Relaxed surfaces of B2S2As3 (P3)

Miller indices refer to the conventional cell with roughly a = 6.1 Å, c = 16.9 Å. A slab's termination, or an adsorbate's site, needn't be the most stable one. Unless it was free, the lattice is the bulk crystal's, which may come from another functional.

A (0001) slab (12 As, 8 B and 8 S atoms), relaxed in r2SCAN+rVV10 with the first 16 atoms held:
28
Lattice="6.135 0 0 -3.0675 5.313 0 0 0 27.4321" pbc="T T F"
S 0.001 1.771 12.035
S -1.534 4.427 12.035
S 1.533 4.428 12.035
S 3.067 1.771 12.054
B 0 0 12.866
B -1.53 2.657 12.872
B 1.532 2.66 12.872
B -0.002 5.31 12.872
B 0 0 14.564
B -1.53 2.656 14.57
B 1.532 2.66 14.57
B -0.002 5.31 14.57
S 1.531 0.889 15.396
S 4.599 0.881 15.396
S 0 3.542 15.409
S 3.072 3.542 15.396
As -1.013 1.771 6.94
As 2.04 3.55 6.94
As -1.027 5.305 6.94
As 0 0 8.325
As 3.067 1.771 8.301
As 0 3.542 8.326
As -1.02 1.774 19.113
As 2.041 3.542 19.113
As -1.021 5.31 19.113
As 4.091 0.002 20.492
As 1.024 1.769 20.492
As 4.087 3.542 20.492

A (0001) slab (12 As, 8 B and 8 S atoms), relaxed in r2SCAN+rVV10 with the first 6 atoms held:
28
Lattice="6.135 0 0 -3.0675 5.313 0 0 0 26.9505" pbc="T T F"
As -1.02 1.774 14.018
As 2.041 3.542 14.018
As -1.021 5.31 14.018
As 4.091 0.002 15.397
As 1.024 1.769 15.397
As 4.087 3.542 15.397
S 0.001 1.771 6.924
S 3.067 1.771 6.927
S -1.534 4.426 6.924
S 1.533 4.429 6.924
B 0 0 7.755
B -1.532 2.656 7.757
B 1.534 2.658 7.757
B -0.002 5.312 7.757
B 0 0 9.453
B -1.532 2.655 9.455
B 1.534 2.659 9.455
B -0.002 5.312 9.455
S 1.531 0.89 10.284
S 4.599 0.882 10.284
S 0 3.542 10.29
S 3.072 3.542 10.284
As 2.046 0 18.654
As -1.023 1.772 18.654
As 2.045 3.542 18.654
As 0 0 20.031
As 3.067 1.771 20.031
As 0 3.542 20.032
